Relaxed surfaces of Hg5Bi2 (R-3m)

Miller indices refer to the conventional cell with roughly a = 3.6 Å, c = 49.6 Å. A slab's termination, or an adsorbate's site, needn't be the most stable one. Unless it was free, the lattice is the bulk crystal's, which may come from another functional.

A (0 1 -1 11) slab (20 Bi and 50 Hg atoms), relaxed in r2SCAN+rVV10 with the first 28 atoms held:
70
Lattice="3.5948 0 0 0 40.038 0 0 0 27.2473" pbc="T T F"
Hg 0 5.875 11.308
Hg 1.797 25.894 11.308
Bi 0 2.649 11.595
Bi 1.797 22.668 11.595
Hg 1.797 19.427 11.872
Hg 0 39.446 11.872
Hg 1.797 16.469 12.345
Hg 0 36.488 12.345
Hg 1.797 13.51 12.818
Hg 0 33.529 12.818
Bi 1.797 10.27 13.095
Bi 0 30.289 13.095
Hg 1.797 7.043 13.382
Hg 0 27.062 13.382
Hg 1.797 4.1 13.865
Hg 0 24.119 13.865
Bi 1.797 0.873 14.152
Bi 0 20.892 14.152
Hg 0 17.652 14.429
Hg 1.797 37.671 14.429
Hg 0 14.694 14.902
Hg 1.797 34.713 14.902
Hg 0 11.735 15.375
Hg 1.797 31.754 15.375
Bi 0 8.495 15.653
Bi 1.797 28.514 15.653
Hg 0 5.268 15.939
Hg 1.797 25.287 15.939
Hg 0 37.758 7.429
Bi 1.797 11.69 7.482
Bi 0 31.568 7.659
Hg 0 34.773 7.653
Hg 1.797 14.776 7.956
Hg 1.797 8.805 8.145
Hg 0 28.646 8.329
Hg 1.797 0.124 8.496
Hg 1.797 6.068 8.732
Hg 0 25.828 8.733
Hg 0 17.127 8.771
Bi 1.797 3.074 8.977
Bi 0 22.771 8.969
Hg 0 19.838 9.435
Bi 0 11.741 10.065
Hg 1.797 37.743 10.089
Bi 1.797 31.873 10.208
Hg 1.797 34.878 10.221
Hg 0 14.8 10.608
Hg 0 8.725 10.721
Hg 1.797 28.76 10.811
Hg 1.797 22.421 16.436
Hg 0 2.418 16.526
Hg 0 36.381 16.639
Hg 1.797 16.303 17.027
Bi 1.797 19.308 17.039
Hg 1.797 13.438 17.158
Bi 0 39.44 17.183
Hg 0 31.344 17.813
Bi 1.797 8.069 18.271
Bi 0 28.411 18.278
Hg 1.797 5.075 18.516
Hg 0 25.353 18.514
Hg 0 34.054 18.477
Hg 1.797 11.019 18.751
Hg 0 22.535 18.918
Hg 1.797 2.339 19.102
Hg 1.797 36.405 19.291
Hg 0 16.408 19.594
Bi 0 19.613 19.588
Hg 0 13.423 19.818
Bi 1.797 39.491 19.765

A (11-26) slab (14 Bi and 35 Hg atoms), relaxed in r2SCAN+rVV10 with the first 17 atoms held:
49
Lattice="6.2263 0 0 2.0754 16.834 0 0 0 26.5227" pbc="T T F"
Hg 2.075 1.343 11.203
Bi 7.264 11.126 11.502
Bi 4.151 3.789 11.738
Hg 3.113 13.572 12.036
Hg 6.226 6.219 12.269
Hg 5.189 15.683 12.498
Hg 2.075 8.312 12.726
Hg 5.189 0.959 12.959
Bi 4.151 10.742 13.258
Bi 1.038 3.406 13.494
Hg 6.226 13.188 13.792
Hg 3.113 5.835 14.025
Hg 2.075 15.299 14.254
Hg 5.189 7.928 14.482
Hg 2.075 0.576 14.715
Bi 7.264 10.358 15.014
Bi 4.151 3.022 15.25
Hg 6.916 15.621 6.512
Hg 3.822 15.128 6.788
Hg 3.906 8.658 7.739
Hg 0.65 1.051 7.934
Hg 5.32 6.053 8.548
Bi 7.408 11.132 8.464
Bi 4.092 3.255 8.735
Hg 1.015 8.157 8.809
Hg 3.707 0.276 9
Hg 1.886 13.969 8.97
Hg 5.105 14.395 9.596
Bi 4.609 11.427 9.689
Bi 1.284 3.985 9.88
Hg 2.879 6.537 10.435
Hg 2.027 16.223 10.706
Hg 4.976 8.559 10.983
Hg 3.757 13.272 15.595
Hg 6.504 5.664 15.783
Hg 5.832 15.413 16.05
Hg 2.469 7.608 16.486
Bi 3.904 10.374 16.658
Bi 0.792 2.816 16.977
Hg 2.25 16.708 17.231
Hg 1.727 13.919 17.732
Hg 4.32 5.886 18.041
Bi 7.395 11.016 17.962
Hg 6.034 8.199 18.065
Bi 4.179 2.942 18.259
Hg 3.104 0.003 18.626
Hg 4.852 13.629 18.692
Hg 1.374 5.599 19.082
Hg 2.743 15.653 20.215

A (0 1 -1 14) slab (10 Bi and 25 Hg atoms), relaxed in r2SCAN+rVV10 with the first 14 atoms held:
35
Lattice="3.5948 0 0 0 21.9436 0 0 0 26.0694" pbc="T T F"
Hg 0 18.025 11.84
Hg 0 5.55 11.896
Bi 0 21.276 11.942
Hg 0 2.57 12.033
Bi 0 8.788 11.988
Hg 0 15.032 11.965
Hg 0 12.039 12.09
Hg 1.797 3.489 14.229
Hg 1.797 15.964 14.173
Bi 1.797 6.727 14.321
Hg 1.797 12.971 14.298
Bi 1.797 19.215 14.275
Hg 1.797 0.509 14.367
Hg 1.797 9.977 14.423
Hg 0 5.268 6.843
Hg 0 8.059 6.777
Bi 0 10.991 6.938
Hg 0 17.067 7.237
Hg 0 14.157 7.302
Bi 0 2.595 8.107
Hg 1.797 19.163 8.501
Hg 1.797 7.219 9.296
Bi 1.797 0.04 9.391
Bi 1.797 10.444 9.462
Hg 1.797 13.546 9.743
Hg 1.797 4.342 9.879
Hg 1.797 16.54 9.862
Hg 0 16.611 16.73
Hg 0 3.419 16.771
Hg 0 9.337 16.821
Hg 0 0.62 16.878
Bi 0 6.419 16.927
Bi 0 19.553 16.894
Hg 1.797 14.327 17.006
Hg 0 12.061 17.262

A (11-23) slab (28 Bi and 70 Hg atoms), relaxed in r2SCAN+rVV10 with the first 36 atoms held:
98
Lattice="6.2263 0 0 -2.0754 33.0872 0 0 0 26.9672" pbc="T T F"
Bi 4.151 4.246 11.31
Bi 3.113 20.79 11.31
Hg 0 6.719 11.58
Hg -1.038 23.262 11.58
Hg 2.075 8.848 11.813
Hg 1.038 25.392 11.813
Bi 4.151 11.321 12.083
Bi 3.113 27.864 12.083
Hg 0 13.81 12.355
Hg -1.038 30.353 12.355
Hg 2.075 15.958 12.59
Hg 1.038 32.501 12.59
Hg 5.189 1.562 12.825
Hg 4.151 18.106 12.825
Bi 1.038 4.051 13.097
Bi 0 20.595 13.097
Hg 3.113 6.524 13.367
Hg 2.075 23.067 13.367
Hg 5.189 8.653 13.6
Hg 4.151 25.197 13.6
Bi 1.038 11.126 13.87
Bi 0 27.669 13.87
Hg 3.113 13.615 14.142
Hg 2.075 30.158 14.142
Hg 5.189 15.762 14.377
Hg 4.151 32.306 14.377
Hg 2.075 1.367 14.612
Hg 1.038 17.91 14.612
Bi 4.151 3.856 14.884
Bi 3.113 20.399 14.884
Hg 0 6.328 15.154
Hg -1.038 22.872 15.154
Hg 2.075 8.458 15.387
Hg 1.038 25.001 15.387
Bi 4.151 10.93 15.657
Bi 3.113 27.474 15.657
Hg 2.933 31.982 7.082
Hg 0.808 1.425 7.701
Hg -0.174 17.905 7.751
Hg 1.52 8.899 7.912
Hg 0.438 25.476 7.929
Hg 5.79 6.602 7.952
Hg 4.75 23.185 7.976
Bi 4.255 3.89 8.283
Bi 3.26 20.468 8.286
Hg -1.609 29.9 8.435
Hg 1.389 15.439 8.533
Hg -0.735 13.608 8.64
Hg 0.255 32.043 8.56
Bi 3.53 11.346 8.971
Hg 3.234 17.574 8.96
Bi 2.427 27.861 8.96
Hg 4.245 1.108 9.301
Bi 1.403 4.274 9.516
Bi 0.388 20.836 9.514
Hg 2.922 6.927 9.69
Hg 1.855 23.476 9.662
Hg 5.096 8.831 9.846
Hg 4.009 25.382 9.881
Bi 0.674 11.273 10.389
Bi -0.391 27.823 10.411
Hg 2.722 13.884 10.65
Hg 1.712 30.437 10.602
Hg 3.969 32.369 10.648
Hg 4.937 15.929 10.695
Hg 1.738 1.521 11.02
Hg 0.802 18.063 10.987
Hg 0.337 13.655 15.948
Hg -0.802 30.201 15.98
Hg 5.579 1.292 16.318
Hg 2.257 15.894 16.319
Hg 1.289 32.334 16.272
Hg 4.514 17.827 16.365
Bi 1.401 3.904 16.578
Bi 0.391 20.441 16.556
Hg 3.205 6.346 17.121
Hg 2.217 22.882 17.086
Hg 5.38 8.25 17.277
Hg 4.371 24.788 17.305
Bi 0.673 10.903 17.451
Bi -0.388 27.428 17.453
Hg 4.056 14.069 17.667
Bi 4.772 3.831 17.996
Bi 3.8 20.403 18.007
Hg 2.992 30.69 18.007
Hg 2.811 1.569 18.327
Hg -0.255 16.22 18.407
Hg -1.389 32.824 18.434
Hg 1.609 18.364 18.532
Bi 4.046 11.287 18.684
Bi 2.966 27.796 18.681
Hg 2.512 8.575 19.015
Hg -0.438 22.787 19.038
Hg 1.476 25.078 18.991
Hg 0.555 6.277 19.055
Hg 0.174 30.359 19.216
Hg 1.268 13.752 19.266
Hg 3.293 16.282 19.886
